Relaxed surfaces of BiTi2O6 (P-31m)

Miller indices refer to the conventional cell with roughly a = 5.1 Å, c = 9.4 Å. A slab's termination, or an adsorbate's site, needn't be the most stable one. Unless it was free, the lattice is the bulk crystal's, which may come from another functional.

A (10-12) slab (8 Bi, 48 O and 16 Ti atoms), relaxed in r2SCAN:
72
Lattice="5.1203 0 0 0 12.9294 0 0 0 26.9736" pbc="T T F"
O 4.038 3.113 7.437
O 1.54 9.766 7.594
O 3.271 5.835 7.786
O 0.889 12.401 7.826
Ti 2.702 4.197 8.202
O 1.661 2.199 8.262
O 4.223 9.042 8.27
Ti 0.186 10.734 8.347
Bi 5.018 6.762 8.622
O 0.885 4.625 8.667
O 3.479 11.425 8.74
Bi 2.456 0.339 8.822
Ti 5.097 2.942 8.867
Ti 2.649 9.558 9.011
O 4.264 1.188 9.466
O 1.998 7.885 9.57
O 3.541 3.921 9.782
O 0.92 10.477 9.986
O 1.627 0.135 10.678
O 4.233 6.747 10.667
O 0.673 2.739 10.832
O 3.418 9.43 11.004
Ti 2.57 7.674 11.303
Ti 5.115 1.12 11.355
O 1.639 5.998 11.537
O 4.203 12.187 11.643
Bi 2.503 3.775 11.811
Bi 5.083 10.286 11.954
O 3.479 1.666 12.134
O 0.911 8.379 12.121
Ti 0.043 6.554 12.348
Ti 2.554 0.016 12.454
O 4.527 4.818 12.752
O 1.716 11.146 12.779
O 0.947 0.931 12.959
O 3.495 7.404 13.088
O 4.185 10.093 13.886
O 1.613 3.636 14.015
O 0.844 6.351 14.194
O 3.154 12.678 14.221
Ti 0.006 4.551 14.519
Ti 2.517 10.943 14.626
O 4.202 2.901 14.839
O 1.65 9.117 14.852
Bi 2.598 7.21 15.019
Bi 0.057 0.792 15.163
O 3.478 5.309 15.331
O 0.921 11.498 15.437
Ti 2.566 3.447 15.619
Ti 5.111 9.822 15.671
O 4.262 8.066 15.969
O 1.887 1.828 16.141
O 0.933 4.432 16.296
O 3.448 10.75 16.307
O 1.641 7.019 16.987
O 4.139 0.646 17.191
O 0.562 9.612 17.404
O 3.417 3.379 17.508
Ti 5.032 7.939 17.963
Ti 2.584 1.626 18.106
Bi 0.105 4.228 18.152
O 4.201 6.072 18.233
O 1.675 12.872 18.306
Bi 2.663 10.734 18.351
Ti 2.374 6.763 18.626
O 0.899 2.368 18.711
O 3.458 8.454 18.703
Ti 4.979 0.37 18.771
O 1.671 5.096 19.148
O 4.41 11.662 19.188
O 1.02 7.731 19.379
O 3.643 1.454 19.537

A (11-24) slab (12 Bi, 72 O and 24 Ti atoms), relaxed in r2SCAN:
108
Lattice="8.8687 0 0 0 13.9063 0 0 0 23.9676" pbc="T T F"
O 0 3.126 6.685
O 2.343 5.095 7.391
O 6.526 5.095 7.391
O 0 11.458 7.379
O 2.924 2.186 7.621
O 5.945 2.186 7.621
O 0 9.054 7.645
O 2.591 11.767 7.595
O 6.278 11.767 7.595
Bi 0 6.957 7.726
Ti 1.695 3.414 7.769
Ti 7.174 3.414 7.769
Bi 0 13.558 7.768
O 2.88 9.063 7.944
O 5.989 9.063 7.944
O 0 2.346 7.966
Ti 1.533 10.306 7.98
Ti 7.335 10.306 7.98
O 4.434 6.808 8.955
O 4.434 13.513 8.956
Ti 2.914 5.523 9.132
Ti 5.955 5.523 9.132
Bi 4.434 2.036 9.169
O 4.434 4.355 9.246
O 1.489 6.908 9.19
O 7.38 6.908 9.19
O 1.522 13.634 9.248
O 7.347 13.634 9.248
Bi 4.434 8.907 9.308
Ti 2.993 12.358 9.257
Ti 5.876 12.358 9.257
O 1.704 3.965 9.518
O 7.164 3.965 9.518
O 4.434 11.046 9.616
O 1.506 10.852 9.718
O 7.363 10.852 9.718
O 0 1.394 10.808
O 0 8.641 10.855
O 2.958 8.702 10.885
O 5.911 8.702 10.885
O 2.697 1.628 11.052
O 6.171 1.628 11.052
O 2.806 5.9 11.101
O 6.063 5.9 11.101
Ti 1.511 7.248 11.148
Ti 7.358 7.248 11.148
Ti 1.465 0.26 11.206
Ti 7.404 0.26 11.206
Bi 0 3.768 11.247
Bi 0 10.693 11.291
O 2.89 12.786 11.262
O 5.979 12.786 11.262
O 0 12.774 11.446
O 0 6.123 11.463
O 4.434 3.303 12.505
O 4.434 10.559 12.522
Bi 4.434 5.659 12.721
O 1.544 10.547 12.706
O 7.324 10.547 12.706
Bi 4.434 12.64 12.677
Ti 2.924 2.178 12.82
Ti 5.945 2.178 12.82
Ti 2.969 9.167 12.762
Ti 5.899 9.167 12.762
O 1.628 3.527 12.867
O 7.24 3.527 12.867
O 1.737 7.799 12.915
O 7.132 7.799 12.915
O 1.477 0.725 13.083
O 7.392 0.725 13.083
O 4.434 0.785 13.113
O 4.434 8.033 13.16
O 2.929 12.481 14.25
O 5.94 12.481 14.25
O 2.73 5.462 14.449
O 6.139 5.462 14.449
O 0 12.287 14.351
Bi 0 0.519 14.659
O 0 5.071 14.721
O 2.912 9.699 14.719
O 5.956 9.699 14.719
Ti 1.442 10.975 14.71
Ti 7.427 10.975 14.71
O 2.945 2.519 14.778
O 5.924 2.519 14.778
Ti 1.521 3.904 14.836
Ti 7.348 3.904 14.836
Bi 0 7.39 14.798
O 0 2.618 15.012
O 0 9.82 15.012
O 1.555 0.364 16.024
O 7.314 0.364 16.024
O 4.434 7.08 16.002
Ti 2.901 13.026 15.987
Ti 5.968 13.026 15.987
Bi 4.434 2.47 16.242
Ti 2.739 6.013 16.199
Ti 6.129 6.013 16.199
Bi 4.434 9.775 16.2
O 4.434 0.372 16.323
O 1.51 7.241 16.346
O 7.358 7.241 16.346
O 1.843 11.566 16.373
O 7.025 11.566 16.373
O 2.091 4.332 16.577
O 6.777 4.332 16.577
O 4.434 11.875 16.588
O 4.434 6.3 17.283

A (10-14) slab (10 Bi, 60 O and 20 Ti atoms), relaxed in r2SCAN:
90
Lattice="5.1203 0 0 0 20.0781 0 0 0 25.0457" pbc="T T F"
O 2.069 13.144 7.434
O 2.15 3.215 7.485
O 3.039 16.353 7.598
O 3.11 6.375 7.706
O 4.091 1.274 8.145
Ti 2.35 14.824 8.17
Ti 2.405 4.805 8.28
O 3.988 11.266 8.31
Bi 2.568 18.374 8.358
Bi 2.652 8.297 8.473
O 1.555 0.457 8.716
O 1.441 10.497 8.721
Ti 2.449 12.077 8.848
O 0.731 15.222 8.838
Ti 2.585 1.992 8.856
O 0.792 5.248 8.983
O 4.382 18.86 9.374
O 4.472 8.82 9.514
O 3.292 13.877 9.49
O 3.367 3.914 9.584
Ti 5.02 0.846 9.662
Ti 5.041 10.827 9.715
O 0.846 2.505 10.074
O 0.772 12.532 10.052
O 1.688 17.577 10.17
O 1.741 7.576 10.305
Bi 5.053 14.412 10.535
O 3.458 1.359 10.567
Bi 0.007 4.35 10.634
O 3.344 11.228 10.759
O 4.166 16.327 10.766
O 4.248 6.386 10.932
Ti 0.005 18.246 11.008
Ti 0.071 8.191 11.153
O 0.626 19.913 11.302
O 0.764 9.925 11.421
O 1.736 15.003 11.561
O 1.804 5.062 11.695
Ti 2.602 16.853 11.739
Ti 2.659 6.823 11.874
O 3.501 18.446 12.038
O 3.511 8.564 12.138
O 4.171 13.635 12.287
O 4.225 3.67 12.413
Bi 2.56 0.491 12.523
Bi 2.56 10.53 12.523
O 0.895 17.39 12.633
O 0.949 7.425 12.759
O 1.61 12.496 12.908
O 1.62 2.615 13.008
Ti 2.461 14.237 13.172
Ti 2.519 4.207 13.307
O 3.316 15.998 13.351
O 3.385 6.058 13.485
O 4.356 11.136 13.624
O 4.494 1.147 13.743
Ti 5.049 12.87 13.893
Ti 5.115 2.815 14.037
O 0.873 14.675 14.113
O 0.954 4.733 14.279
O 1.776 9.832 14.287
Bi 5.113 16.71 14.412
Bi 0.067 6.648 14.511
O 1.662 19.701 14.479
O 3.38 13.485 14.74
O 3.433 3.483 14.875
O 4.348 8.529 14.993
O 4.275 18.555 14.972
Ti 0.079 10.234 15.331
Ti 0.1 0.136 15.383
O 0.648 12.24 15.531
O 1.754 17.147 15.462
O 1.828 7.183 15.555
O 0.738 2.2 15.672
O 4.328 15.813 16.062
O 4.389 5.838 16.208
Ti 2.671 8.984 16.198
Ti 2.535 19.068 16.19
O 3.565 0.526 16.33
O 3.679 10.564 16.325
Bi 2.468 12.763 16.573
Bi 2.552 2.686 16.688
O 1.133 9.795 16.736
Ti 2.715 16.255 16.766
Ti 2.77 6.237 16.876
O 1.03 19.787 16.901
O 2.01 14.685 17.34
O 2.081 4.707 17.448
O 3.052 7.917 17.612
O 2.97 17.846 17.56

A (0001) slab (8 Bi, 48 O and 16 Ti atoms), relaxed in r2SCAN:
72
Lattice="5.1203 0 0 0 8.8687 0 0 0 33.5165" pbc="T T F"
Bi 0.044 0 7.735
O 1.876 0 8.74
O 1.57 2.63 8.733
O 4.548 4.434 8.713
O 1.57 6.238 8.733
O 4.195 1.54 8.751
O 4.195 7.329 8.751
Ti 0.048 3.014 9.644
Ti 0.048 5.854 9.644
Ti 2.517 1.536 9.857
Ti 2.517 7.333 9.857
O 3.441 2.919 10.822
O 0.831 4.434 10.812
O 3.441 5.95 10.822
O 3.357 0 10.875
O 0.892 1.506 10.893
O 0.892 7.363 10.893
Bi 2.568 4.434 12.039
Bi 5.107 0 12.072
O 1.688 2.918 13.249
O 4.32 4.434 13.235
O 1.688 5.95 13.249
O 1.75 0 13.28
O 4.235 1.526 13.26
O 4.235 7.343 13.26
Ti 0.001 2.958 14.347
Ti 0.001 5.911 14.347
Ti 2.555 1.478 14.361
Ti 2.555 7.391 14.361
O 3.207 0 15.373
O 0.957 1.671 15.363
O 3.518 2.785 15.364
O 0.639 4.434 15.355
O 3.518 6.084 15.364
O 0.957 7.197 15.363
Bi 2.569 4.434 16.745
Bi 5.111 0 16.772
O 4.474 4.434 18.143
O 1.921 0 18.162
O 4.162 1.65 18.153
O 1.603 2.763 18.153
O 1.603 6.106 18.153
O 4.162 7.219 18.153
Ti 2.559 1.477 19.17
Ti 0.005 2.957 19.155
Ti 0.005 5.912 19.155
Ti 2.559 7.392 19.17
O 0.81 4.434 20.237
O 3.36 0 20.282
O 0.872 1.516 20.267
O 3.446 2.909 20.257
O 3.446 5.96 20.257
O 0.872 7.353 20.267
Bi 2.574 4.434 21.445
Bi 5.112 0 21.478
O 1.668 2.929 22.624
O 4.324 4.434 22.641
O 1.668 5.94 22.624
O 1.729 0 22.704
O 4.24 1.515 22.694
O 4.24 7.353 22.694
Ti 0.043 2.898 23.659
Ti 0.043 5.971 23.659
Ti 2.513 1.42 23.872
Ti 2.513 7.449 23.872
O 3.132 0 24.803
O 0.991 1.804 24.783
O 3.486 2.895 24.766
O 0.685 4.434 24.776
O 3.486 5.974 24.766
O 0.991 7.065 24.783
Bi 2.516 4.434 25.781

A (21-32) slab (14 Bi, 84 O and 28 Ti atoms), relaxed in r2SCAN:
126
Lattice="10.7113 0 0 -4.8953 12.6317 0 0 0 26.2914" pbc="T T F"
O -3.253 11.259 7.541
O 4.486 4.881 7.568
O 6.195 2.646 7.721
O -1.522 8.986 7.723
Ti 6.039 4.405 8.314
Ti -1.648 10.784 8.258
Bi 3.036 6.19 8.406
O -0.885 12.512 8.4
O 6.777 6.138 8.459
Bi -4.659 12.45 8.521
O 2.066 12.592 8.531
O -0.893 6.236 8.593
O 0.324 10.069 8.743
Ti 7.299 1.723 8.822
O 8.039 3.749 8.792
Ti -0.438 8.004 8.805
O 3.366 9.873 9.042
O 0.359 3.545 9.097
O 1.35 7.643 9.428
O 1.712 1.045 9.511
O 9.066 1.373 9.483
O 4.47 7.298 9.536
Ti 1.878 2.944 9.83
Bi -1.244 4.696 9.94
O 2.692 4.735 9.923
Ti 4.786 9.167 9.891
Bi 1.76 11.019 9.858
O -2.112 11.036 10.012
O 5.636 10.978 10.042
Ti 3.552 0.295 10.061
O 5.588 4.594 10.123
Ti 6.328 6.634 10.086
O 6.644 8.464 10.125
O 3.887 2.214 10.295
O 6.812 1.901 10.616
O -0.862 8.184 10.571
O 0.26 12.266 10.942
O 7.909 5.963 11.005
Ti 0.907 7.718 11.245
O 3.231 11.983 11.197
Ti 8.662 1.334 11.25
O 0.377 5.708 11.266
O 1.462 3.159 11.545
O 1.514 9.533 11.499
Bi 5.314 3.109 11.626
O 9.211 3.158 11.577
Bi -2.473 9.467 11.623
O 4.354 9.368 11.659
O 10.324 0.525 11.786
Ti 2.058 5.044 11.812
O 2.643 6.889 11.89
Ti 4.943 11.372 11.852
O 2.918 0.241 12.07
O 5.602 6.686 12.176
O 3.823 4.293 12.542
O -4.128 10.749 12.653
O 6.804 4.036 12.764
O -0.731 10.468 12.832
Ti -0.392 12.33 12.785
Ti 7.36 5.959 12.895
Bi 1.224 1.512 13.146
O 5.111 1.581 13.099
Bi 4.132 7.828 13.146
O 0.309 7.948 13.067
O 8.048 1.443 13.192
O -2.756 7.707 13.225
Ti 0.903 9.697 13.396
Ti 8.656 3.326 13.506
O -1.717 5.188 13.459
O 1.459 11.62 13.527
O 1.681 4.907 13.639
O 4.441 11.362 13.75
O 2.662 8.97 14.116
O -0.47 2.783 14.222
Ti 3.321 4.284 14.44
O 5.621 8.767 14.401
O 2.835 2.499 14.505
Ti 6.206 10.612 14.479
O 3.91 6.288 14.633
Bi 0.026 6.189 14.668
O -3.91 12.497 14.747
O -0.947 12.497 14.714
Bi 2.95 12.547 14.666
O 6.75 6.123 14.792
Ti 4.497 1.69 15.041
Ti 7.356 7.938 15.046
O -2.824 9.948 15.025
O 5.033 3.673 15.094
O 8.004 3.39 15.349
O 0.355 9.693 15.286
O 6.347 1.123 15.676
O -1.586 7.471 15.721
O 9.272 0.811 15.996
Ti 9.607 2.73 16.23
O 2.628 4.678 16.249
O 1.62 7.192 16.167
Ti 1.936 9.021 16.205
O 2.676 11.062 16.169
O -0.335 4.62 16.279
Bi 6.503 4.637 16.433
Ti 3.478 6.489 16.401
O 5.572 10.921 16.368
Bi -1.203 10.96 16.351
Ti 0.57 0.08 16.461
O 4.093 1.651 16.809
O 0.736 1.979 16.78
O 3.794 8.358 16.755
O 6.914 8.013 16.864
O 4.898 5.783 17.249
O -2.807 12.111 17.194
Ti 5.86 1.301 17.47
O 7.939 5.586 17.548
Ti -2.01 7.652 17.487
O 0.225 11.907 17.499
O -1.555 9.419 17.699
O 6.198 3.064 17.76
Bi 2.211 3.205 17.771
O 1.486 9.518 17.833
O 9.148 3.144 17.892
Bi 5.228 9.465 17.885
Ti -0.799 4.872 18.033
Ti 2.225 11.251 17.977
O 6.964 0.378 18.57
O -0.925 6.67 18.568
O 3.778 10.775 18.724
O 0.805 4.397 18.751

A (11-20) slab (8 Bi, 48 O and 16 Ti atoms), relaxed in r2SCAN:
72
Lattice="8.8687 0 0 0 9.4082 0 0 0 24.2971" pbc="T T F"
O 4.434 1.868 7.425
O 4.434 6.568 7.425
O 1.606 1.507 7.465
O 7.262 1.507 7.465
O 1.605 6.213 7.465
O 7.263 6.213 7.465
Bi 0 0.318 8.223
Bi 0 5.022 8.221
Ti 2.93 2.225 8.407
Ti 5.939 2.225 8.407
Ti 2.931 6.929 8.407
Ti 5.938 6.929 8.407
O 4.434 3.588 9.113
O 4.434 8.293 9.111
O 1.745 3.457 9.334
O 7.124 3.457 9.334
O 1.746 8.162 9.336
O 7.123 8.162 9.336
O 2.915 1.268 10.021
O 5.954 1.268 10.021
O 2.914 5.972 10.021
O 5.954 5.972 10.021
O 0 1.442 10.105
O 0 6.147 10.103
Ti 1.489 2.506 10.842
Ti 7.38 2.506 10.842
Ti 1.489 7.21 10.843
Ti 7.38 7.21 10.843
Bi 4.434 4.621 10.887
Bi 4.434 9.325 10.886
O 0 3.527 11.67
O 0 8.231 11.669
O 2.894 3.43 11.818
O 5.975 3.43 11.818
O 2.894 8.134 11.818
O 5.974 8.134 11.818
O 1.54 1.274 12.479
O 7.329 1.274 12.479
O 1.54 5.979 12.479
O 7.328 5.979 12.479
O 4.434 1.177 12.628
O 4.434 5.882 12.627
Bi 0 0.083 13.411
Bi 0 4.787 13.41
Ti 2.945 2.198 13.454
Ti 5.923 2.198 13.454
Ti 2.946 6.903 13.455
Ti 5.923 6.903 13.455
O 4.434 3.261 14.194
O 4.434 7.966 14.192
O 1.52 3.437 14.276
O 7.349 3.437 14.276
O 1.52 8.141 14.276
O 7.349 8.141 14.276
O 2.689 1.246 14.961
O 6.18 1.246 14.961
O 2.69 5.951 14.963
O 6.179 5.951 14.963
O 0 1.115 15.186
O 0 5.82 15.184
Ti 1.504 2.479 15.89
Ti 7.365 2.479 15.89
Ti 1.504 7.183 15.89
Ti 7.364 7.183 15.89
Bi 4.434 4.386 16.076
Bi 4.434 9.09 16.074
O 2.829 3.195 16.832
O 6.04 3.195 16.832
O 2.828 7.902 16.832
O 6.041 7.902 16.832
O 0 2.84 16.872
O 0 7.54 16.872

A (11-23) slab (12 Bi, 72 O and 24 Ti atoms), relaxed in r2SCAN with the first 40 atoms held:
108
Lattice="8.8687 0 0 -4.4343 12.1452 0 0 0 26.2409" pbc="T T F"
O 4.434 10.542 10.926
O 2.774 1.144 10.958
O 6.094 1.144 10.958
Bi 0 3.238 11.316
O 2.774 5.332 11.675
O 6.094 5.332 11.675
O 0 8.08 11.707
Ti -1.478 6.72 11.779
Ti 1.478 6.72 11.779
O -2.914 8.126 11.764
O 2.914 8.126 11.764
O 0 5.531 11.919
Bi 0 10.12 12.308
O 4.434 2.564 12.697
Ti 2.956 1.375 12.837
Ti 5.912 1.375 12.837
O 4.434 0.015 12.909
O 1.66 2.763 12.941
O 7.209 2.763 12.941
O -2.914 12.114 12.852
O 2.914 12.114 12.852
Bi 4.434 4.857 13.3
O -1.66 6.951 13.658
O 1.66 6.951 13.658
O -1.521 9.745 13.747
O 1.521 9.745 13.747
O 4.434 9.699 13.691
Ti -2.956 8.339 13.762
Ti 2.956 8.339 13.762
O 4.434 7.15 13.902
Bi 4.434 11.739 14.291
O 0 4.183 14.681
O 2.914 1.588 14.835
O 5.955 1.588 14.835
Ti 1.478 2.994 14.821
Ti 7.391 2.994 14.821
O 0 1.634 14.892
O 2.774 4.382 14.924
O 6.094 4.382 14.924
Bi 0 6.476 15.283
O 0 4.452 7.427
O 2.804 2.154 7.481
O 6.065 2.154 7.481
Bi 0 0.024 7.653
O 0 2.036 7.923
Ti 1.57 3.41 7.944
Ti 7.299 3.41 7.944
O 2.559 4.974 7.899
O 6.31 4.974 7.899
Bi 0 6.615 8.312
O 0 11.349 8.387
Bi 4.434 1.64 8.766
O -2.888 9.03 8.843
O 0 8.956 8.849
O 2.888 9.03 8.843
O -2.767 11.736 8.917
O 2.767 11.736 8.917
Ti -1.462 10.159 9.015
Ti 1.462 10.159 9.015
O 4.434 6.529 9.647
O 4.434 3.968 9.724
Ti 2.956 5.141 9.685
Ti 5.913 5.141 9.685
O 1.642 3.605 9.771
O 7.226 3.605 9.771
O -1.479 6.522 9.814
O 1.479 6.522 9.814
Bi 4.434 8.549 10.245
O 0 0.959 10.662
O -1.484 10.514 10.825
O 1.484 10.514 10.825
Ti -2.939 11.989 10.852
Ti 2.939 11.989 10.852
O -2.887 8.574 15.727
O 2.887 8.574 15.727
O 0 11.244 15.672
O -2.901 11.404 15.709
O 2.901 11.404 15.709
Ti -1.437 9.918 15.825
Ti 1.437 9.918 15.825
O 0 8.708 15.948
Bi 4.434 1.2 16.3
O 1.509 3.181 16.808
O 7.359 3.181 16.808
O 4.434 5.871 16.769
O -1.626 6.136 16.821
O 1.626 6.136 16.821
Ti 2.959 4.594 16.878
Ti 5.909 4.594 16.878
O 4.434 3.292 16.964
Bi 4.434 8.256 17.272
Ti -2.86 11.647 17.534
Ti 2.86 11.647 17.534
O 2.87 0.791 17.641
O 5.998 0.791 17.641
O -1.741 10.221 17.594
O 1.741 10.221 17.594
O 4.434 10.321 17.834
O 0 0.673 18.017
Bi 0 2.814 18.2
Ti -1.731 6.467 18.59
Ti 1.731 6.467 18.59
O 2.55 4.854 18.712
O 6.319 4.854 18.712
O 2.995 7.755 18.667
O 5.874 7.755 18.667
O 0 7.403 19.004
O 0 6.018 19.587

A (21-33) slab (14 Bi, 84 O and 28 Ti atoms), relaxed in r2SCAN with the first 51 atoms held:
126
Lattice="10.7113 0 0 1.2238 13.4917 0 0 0 25.7146" pbc="T T F"
O 1.991 2.859 10.907
O 7.25 4.534 10.856
O 9.944 7.359 10.926
O 4.721 6.096 10.974
O 9.793 4.578 11.116
O 7.214 1.65 11.278
Ti 8.599 3.106 11.281
Bi 6.58 9.119 11.379
Ti 3.336 1.641 11.477
O 4.721 3.097 11.481
O 2.142 0.169 11.642
O 3.215 10.879 11.832
O 8.438 12.143 11.785
O 4.686 0.213 11.903
O 9.944 1.888 11.851
Ti 4.56 12.217 11.97
Bi 1.224 4.747 12.118
O 8.473 9.281 12.334
Ti 9.823 10.768 12.266
O 3.215 7.606 12.385
O 11.168 12.107 12.404
O 5.945 10.843 12.452
O 11.017 9.325 12.594
O 8.438 6.397 12.756
Ti 9.823 7.854 12.759
Bi 6.58 0.375 12.857
Ti 4.56 6.388 12.956
O 5.945 7.844 12.959
O 3.366 4.917 13.12
O 3.215 2.135 13.31
O 8.438 3.398 13.263
O 11.168 6.635 13.329
Ti 4.56 3.473 13.448
O 5.909 4.961 13.381
Bi 2.448 9.494 13.596
Ti 9.823 2.024 13.744
O 8.473 0.536 13.812
O 5.945 2.098 13.93
O 0.456 3.362 13.882
O 4.439 12.353 13.864
O 0.306 0.58 14.072
O 9.662 11.144 14.234
Ti 11.047 12.601 14.237
Bi 7.803 5.122 14.335
Ti 5.784 11.135 14.434
O 7.168 12.591 14.437
O 4.589 9.664 14.599
O 9.662 8.146 14.741
O 4.439 6.882 14.788
O 1.68 11.382 14.807
O 7.133 9.708 14.859
O 6.101 11.145 7.368
O 6.153 8.387 7.821
Bi 9.55 4.053 8.004
O 0.694 6.743 8.01
O 8.609 8.286 7.984
Ti 7.256 9.934 7.974
O 8.803 11.062 7.953
O 6.15 5.501 8.309
Ti 7.154 7.072 8.448
Bi 5.388 12.905 8.388
O 0.875 4.059 8.515
Ti 2.037 5.741 8.702
O 3.461 6.867 8.66
O 0.881 1.295 8.783
O 6.103 2.607 8.847
O 3.401 4.134 8.786
O 8.814 5.78 8.92
Bi 10.538 8.417 9.036
Ti 2.088 2.571 9.128
O 7.322 13.267 9.219
O 2.151 11.691 9.311
O 8.77 2.638 9.403
O 9.822 13.401 9.371
Ti 7.18 1.298 9.46
O 3.531 1.449 9.559
Ti 8.811 11.799 9.577
Bi 5.284 4.349 9.783
O 7.275 10.322 9.803
O 2.23 8.927 9.978
O 4.795 11.758 10.038
Ti 3.217 10.484 10.056
O 7.215 7.364 10.292
Bi 1.273 13.435 10.308
Ti 3.44 7.509 10.381
O 4.737 8.965 10.376
O 10.014 10.682 10.384
O 1.895 6.105 10.47
Ti 8.553 5.957 10.841
Ti 5.773 8.293 14.979
Bi 2.444 0.733 15.13
O 4.353 3.623 15.295
O 1.76 8.156 15.287
O 9.694 5.247 15.37
O 7.229 6.832 15.428
Ti 10.892 6.83 15.365
Ti 0.482 3.713 15.628
O 9.675 2.45 15.747
O 1.544 5.303 15.79
O 7.113 3.896 15.923
Bi 9.057 9.983 15.886
O 4.368 0.941 16.076
O 1.723 2.477 16.096
Ti 5.538 2.465 16.064
O 5.658 11.712 16.18
O 10.878 12.816 16.187
Ti 7.061 12.849 16.261
O 6.904 1.023 16.528
Bi 3.541 5.823 16.506
Ti 1.653 11.631 16.592
O 2.94 13.006 16.612
O 5.648 8.125 16.819
O 10.876 10.13 16.819
O 8.306 11.71 16.85
O 10.858 7.4 17.059
Ti 1.617 8.587 17.072
Ti 7.249 7.375 17.231
Bi 8.888 1.149 17.269
O 8.314 8.756 17.415
O 2.43 10.251 17.478
O 5.519 3.211 17.73
O 2.834 7.389 17.68
Ti 7.145 4.107 17.802
O 8.147 5.81 18.027
O 8.289 2.995 18.429
O 6.763 5.951 18.587

A (21-31) slab (14 Bi, 84 O and 28 Ti atoms), relaxed in r2SCAN with the first 45 atoms held:
126
Lattice="10.7113 0 0 -4.5922 12.0864 0 0 0 26.2435" pbc="T T F"
O -0.711 9.718 11.209
Ti 7.008 6.214 11.37
O 2.238 10.085 11.354
O 3.981 2.462 11.48
Bi 7.803 2.557 11.517
O 0.914 2.652 11.554
O -1.935 7.115 11.68
Ti 4.007 10.987 11.664
O 1.014 7.482 11.825
Ti 2.783 8.352 12.214
O 5.659 11.78 12.172
O 2.908 0.019 12.3
O 7.588 4.525 12.293
Bi 3.672 4.649 12.342
O -0.245 4.772 12.391
O 4.435 9.279 12.384
Ti 4.56 0.945 12.47
O -2.908 9.604 12.512
O 6.329 1.816 12.859
O 9.278 2.182 13.004
Ti -1.256 10.397 13.02
O 6.429 6.646 13.13
Bi -0.46 6.741 13.167
O 3.362 6.835 13.204
Ti 0.335 3.084 13.314
O 0.513 11.299 13.33
O 3.462 11.666 13.475
O 1.988 3.877 13.822
Ti 9.823 0.45 13.864
O -0.676 8.709 13.943
O 0.764 1.376 14.034
O 5.355 4.202 13.95
Bi 6.119 8.833 13.992
O 2.203 8.956 14.041
Ti 7.008 5.129 14.12
O 4.131 1.701 14.162
O -1.935 5.999 14.509
Ti 5.784 2.495 14.67
O 1.014 6.366 14.654
O -1.835 10.83 14.78
Bi 1.987 10.924 14.817
O 5.81 11.019 14.854
O 7.553 3.396 14.98
Ti 2.783 7.268 14.964
O -0.21 3.763 15.125
O -2.566 11.456 7
O -1.239 4.148 7.444
O 6.494 9.107 7.618
Bi 2.431 4.201 7.717
O 3.221 10.852 7.729
Ti 3.401 0.254 7.824
O 4.84 1.395 7.863
O 8.26 1.652 8.034
Ti -2.746 9.927 8.124
O 5.355 6.199 8.165
Bi -1.657 6.101 8.261
O 2.195 6.139 8.267
O -0.65 10.722 8.427
O 2.165 11.432 8.443
Ti 9.665 2.68 8.471
Ti 8.649 0.051 8.921
O 0.909 3.378 8.906
O -0.315 0.841 8.97
O 4.096 3.782 8.97
Bi 5.024 8.309 9.007
O -1.914 8.418 9.008
O 1.054 8.489 9.082
Ti 5.685 4.86 9.227
O 2.81 1.149 9.269
Ti 4.697 1.977 9.645
O 7.537 5.42 9.613
O -0.175 5.884 9.735
Ti 1.587 6.924 9.839
O -3.148 10.445 9.835
Bi 0.808 10.364 9.891
O 6.323 2.937 9.978
O 4.626 10.575 9.958
O 9.293 3.283 10.187
O 5.149 0.358 10.603
Ti 0.479 4.245 10.603
O 3.202 7.579 10.554
O 6.555 7.906 10.554
Bi 1.141 0.505 10.688
O 8.04 0.609 10.711
O 2.055 5.083 10.786
Ti -2.408 8.852 10.765
O 5.285 5.513 10.874
Bi 2.557 0.888 15.522
Ti 1.379 4.589 15.49
O 4.508 8.03 15.486
O 6.336 0.796 15.651
O 9.16 0.978 15.661
O -3.005 8.446 15.724
O 3.198 5.588 15.813
O 6.596 5.937 15.762
Ti -1.375 9.364 15.927
O 0.504 10.26 16.169
O 2.178 2.9 16.342
Ti -2.497 6.707 16.273
O 3.384 10.576 16.349
O 5.089 2.923 16.351
Bi 8.845 2.916 16.622
O -0.746 7.669 16.634
Ti 5.079 11.423 16.559
O 2.247 8.067 16.721
O 0.952 0.122 16.871
O 3.834 0.611 17.161
Ti 4.12 8.656 17.169
Ti 5.775 1.442 17.346
Bi 4.781 5.232 17.278
O 0.974 4.844 17.398
O -1.825 5.342 17.55
O -1.661 10.173 17.522
O 5.439 9.896 17.568
O 7.198 2.333 17.895
Ti 0.072 10.792 17.911
Ti 1.939 3.457 18.079
O 7.887 6.176 18.088
Bi 0.775 7.396 18.076
O 4.408 7.232 18.162
O 9.65 0.373 18.347
O 5.647 0.085 18.612
Ti 0.63 0.384 18.582
O 3.44 4.131 18.652
O 0.65 9.363 18.834
O 1.169 2.022 19.036
